Relaxed structures: Pm-3m ScPt(110) on P-421m BaSe3(101)

8 cells of ScPt(110) on 2 of BaSe3(101), with [1-1-1] along [1-1-1]; the film is strained by +3.4% and −2.1% in the plane and −0.3% along its normal. The learned potential PET-MAD placed the film on the substrate, for up to three pairs of terminations. DFT then relaxed up to 6 Å on each side of the interface, with the rest of the substrate held and the rest of the film rigid, and the same atoms of each slab alone.

The interface (28 Ba, 40 Pt, 40 Sc and 84 Se atoms), relaxed in r2SCAN+rVV10:
192
Lattice="7.3075 8.4428 0 -7.3075 8.4428 0 0 0 50.4" pbc="T T F"
Se -2.279 3.914 6.933
Se -2.279 12.357 6.933
Ba -3.607 9.547 7.883
Ba 3.701 9.547 7.883
Se 0.079 0.675 8.288
Se -4.97 6.422 8.316
Se 2.337 6.422 8.316
Se 0.079 9.118 8.288
Se -1.416 7.321 8.655
Se 5.891 7.321 8.655
Se -3.561 4.552 8.817
Se 3.746 4.552 8.817
Ba -0.056 4.404 9.402
Ba -0.056 12.847 9.402
Se -5.912 9.783 10.156
Se 1.395 9.783 10.156
Se -2.214 10.37 10.708
Se 5.093 10.37 10.708
Ba -3.672 7.371 11.311
Ba 3.636 7.371 11.311
Se -0.01 7.068 11.953
Se -0.01 15.511 11.953
Se 2.246 4.382 12.062
Se 2.246 12.825 12.062
Se -1.397 5.188 12.389
Se -1.397 13.63 12.389
Se -3.654 10.952 12.512
Se 3.654 10.952 12.512
Ba 0 2.147 13.139
Ba 0 10.589 13.139
Se -5.91 7.607 13.789
Se 1.397 7.607 13.789
Se -2.256 8.292 14.319
Se 5.051 8.292 14.319
Ba -3.654 5.309 14.969
Ba 3.654 5.309 14.969
Se 0 4.946 15.596
Se 0 13.389 15.596
Se -5.051 10.711 15.719
Se 2.256 10.711 15.719
Se -1.397 3.07 16.049
Se -1.398 11.513 16.049
Se -3.654 8.834 16.172
Se 3.654 8.834 16.172
Ba 0 0.029 16.799
Ba 0 8.472 16.799
Se 1.397 5.489 17.449
Se 1.397 13.932 17.449
Se -2.256 6.174 17.979
Se 5.051 6.174 17.979
Ba -3.654 11.634 18.629
Ba 3.654 11.634 18.629
Se 0 2.828 19.256
Se 0 11.271 19.256
Se -5.051 8.593 19.379
Se 2.256 8.593 19.379
Se -1.397 9.395 19.709
Se 5.91 9.395 19.709
Se -3.654 6.716 19.832
Se 3.654 6.716 19.832
Ba 0 6.354 20.459
Ba 0 14.796 20.459
Se 1.397 3.371 21.109
Se 1.398 11.814 21.109
Se -2.256 4.056 21.639
Se -2.256 12.499 21.639
Ba -3.654 9.516 22.289
Ba 3.654 9.516 22.289
Se 0 0.711 22.916
Se 0 9.153 22.916
Se -5.051 6.475 23.039
Se 2.256 6.475 23.039
Se -1.397 7.277 23.369
Se 5.91 7.277 23.369
Se -3.654 4.599 23.492
Se 3.654 4.599 23.492
Ba 0 4.236 24.119
Ba 0 12.679 24.119
Se -5.91 9.696 24.769
Se 1.397 9.696 24.769
Se -2.256 10.381 25.299
Se 5.051 10.381 25.299
Ba -3.654 7.398 25.949
Ba 3.654 7.398 25.949
Se 0 7.036 26.576
Se 0 15.478 26.576
Se 2.167 4.283 26.811
Se -1.321 5.101 26.994
Se 2.25 12.859 26.96
Se -1.438 13.636 27.046
Se -3.666 10.894 27.146
Se 3.672 10.881 27.217
Ba -0.087 10.546 27.527
Ba -0.139 1.744 27.804
Se 1.37 7.76 28.42
Se -2.311 8.082 28.934
Se -4.665 8.106 29.108
Se 4.789 8.274 29.13
Ba 3.304 5.458 29.675
Ba 0.078 14.866 29.732
Ba -3.044 4.975 29.762
Se -1.103 11.998 30.181
Ba -0.212 8.897 31.193
Se -0.388 2.786 31.291
Se -0.146 5.181 31.264
Se -4.816 5.873 32.39
Se 3.534 10.906 32.425
Se 3.132 3.947 32.522
Se 2.298 7.375 32.456
Se 6.59 8.111 32.47
Se -3.203 9.082 32.544
Se -0.415 11.825 32.65
Sc 0.085 1.768 33.843
Sc -0.746 4.913 33.858
Sc 1.89 12.27 33.964
Sc -2.543 11.159 34.084
Sc 0.984 15.437 34.142
Sc 3.72 5.893 34.17
Sc 2.894 9.165 34.199
Sc -1.75 8.054 34.414
Pt -2.337 2.82 34.484
Pt 1.678 3.804 34.533
Pt -3.311 5.945 34.496
Pt 0.774 7.029 34.477
Pt 5.321 7.956 34.586
Pt -4.736 9.056 34.557
Pt 0.229 10.02 34.573
Pt -0.87 13.444 34.626
Pt -0.318 3.335 36.504
Pt 1.541 13.82 36.521
Sc -3.04 4.334 36.552
Sc 1.498 5.45 36.593
Pt -1.214 6.424 36.564
Sc -3.994 7.502 36.604
Pt 3.384 7.533 36.623
Pt -6.662 8.617 36.612
Pt -2.155 9.679 36.627
Sc 5.215 9.675 36.604
Sc -4.873 10.744 36.585
Pt 2.405 10.752 36.583
Sc -0.281 11.758 36.57
Pt -3.053 12.81 36.571
Sc 0.648 8.574 36.671
Sc -1.196 14.961 36.674
Sc 0.209 1.752 38.873
Pt 2.036 3.863 38.873
Sc -0.705 4.918 38.873
Pt -3.445 5.974 38.873
Sc 3.863 5.974 38.873
Pt 1.122 7.029 38.873
Sc -1.618 8.084 38.873
Pt 5.69 8.084 38.873
Pt -4.358 9.14 38.873
Sc 2.949 9.14 38.873
Pt 0.209 10.195 38.873
Sc -2.531 11.25 38.873
Pt 4.776 11.25 38.873
Sc 2.036 12.306 38.873
Pt -0.704 13.361 38.873
Sc 1.122 15.472 38.873
Pt -0.258 3.335 41.197
Sc -2.994 4.389 41.153
Sc 1.573 5.444 41.153
Pt -1.171 6.501 41.197
Sc -3.908 7.555 41.153
Pt 3.396 7.557 41.197
Pt -6.652 8.612 41.197
Sc 0.659 8.61 41.153
Pt -2.084 9.667 41.197
Sc 5.227 9.665 41.153
Sc -4.821 10.721 41.153
Pt 2.483 10.723 41.197
Sc -0.254 11.776 41.153
Pt -2.998 12.833 41.197
Pt 1.569 13.889 41.197
Sc -1.167 14.942 41.153
Pt 2.026 3.861 43.237
Pt -3.455 5.972 43.237
Pt 1.113 7.028 43.237
Pt 5.68 8.083 43.237
Pt -4.368 9.138 43.237
Pt 0.199 10.194 43.237
Pt 4.766 11.249 43.237
Pt -0.714 13.36 43.237
Sc 0.202 1.753 43.475
Sc -0.712 4.919 43.475
Sc 3.855 5.974 43.475
Sc -1.625 8.085 43.475
Sc 2.942 9.14 43.475
Sc -2.539 11.251 43.475
Sc 2.029 12.306 43.475
Sc 1.115 15.472 43.475

The strained slab of Pm-3m ScPt(110) alone (40 Pt and 40 Sc atoms), relaxed in r2SCAN+rVV10:
80
Lattice="7.3075 8.4428 0 -7.3075 8.4428 0 0 0 22.4" pbc="T T F"
Sc 0.1 1.714 6.599
Sc -0.814 4.88 6.599
Sc 3.753 5.935 6.599
Sc -1.727 8.046 6.599
Sc 2.84 9.101 6.599
Sc -2.641 11.212 6.599
Sc 1.927 12.267 6.599
Sc 1.013 15.433 6.599
Pt 1.926 3.824 6.835
Pt -3.555 5.935 6.835
Pt 1.012 6.99 6.835
Pt 5.58 8.046 6.835
Pt -4.468 9.101 6.835
Pt 0.099 10.156 6.835
Pt 4.666 11.212 6.835
Pt -0.814 13.322 6.835
Pt -0.358 3.297 8.895
Sc -3.098 4.352 8.92
Sc 1.469 5.407 8.92
Pt -1.271 6.463 8.895
Sc -4.011 7.518 8.92
Pt 3.296 7.518 8.895
Pt -6.752 8.573 8.895
Sc 0.556 8.573 8.92
Pt -2.185 9.629 8.895
Sc 5.123 9.629 8.92
Sc -4.925 10.684 8.92
Pt 2.383 10.684 8.895
Sc -0.358 11.739 8.92
Pt -3.098 12.795 8.895
Pt 1.469 13.85 8.895
Sc -1.271 14.905 8.92
Sc 0.097 1.712 11.2
Pt 1.924 3.823 11.2
Sc -0.816 4.879 11.2
Pt -3.557 5.934 11.2
Sc 3.751 5.934 11.2
Pt 1.011 6.989 11.2
Sc -1.73 8.045 11.2
Pt 5.578 8.045 11.2
Pt -4.47 9.1 11.2
Sc 2.838 9.1 11.2
Pt 0.097 10.155 11.2
Sc -2.643 11.211 11.2
Pt 4.665 11.211 11.2
Sc 1.924 12.266 11.2
Pt -0.816 13.321 11.2
Sc 1.011 15.432 11.2
Pt -0.369 3.296 13.525
Sc -3.106 4.349 13.48
Sc 1.461 5.404 13.48
Pt -1.283 6.462 13.525
Sc -4.019 7.515 13.48
Pt 3.284 7.517 13.525
Pt -6.763 8.572 13.525
Sc 0.548 8.57 13.48
Pt -2.196 9.628 13.525
Sc 5.115 9.626 13.48
Sc -4.933 10.681 13.48
Pt 2.371 10.683 13.525
Sc -0.366 11.736 13.48
Pt -3.11 12.794 13.525
Pt 1.458 13.849 13.525
Sc -1.279 14.902 13.48
Pt 1.914 3.822 15.565
Pt -3.566 5.933 15.565
Pt 1.001 6.988 15.565
Pt 5.568 8.043 15.565
Pt -4.48 9.099 15.565
Pt 0.088 10.154 15.565
Pt 4.655 11.209 15.565
Pt -0.826 13.32 15.565
Sc 0.09 1.713 15.803
Sc -0.824 4.879 15.803
Sc 3.744 5.934 15.803
Sc -1.737 8.045 15.803
Sc 2.83 9.1 15.803
Sc -2.65 11.211 15.803
Sc 1.917 12.266 15.803
Sc 1.003 15.432 15.803
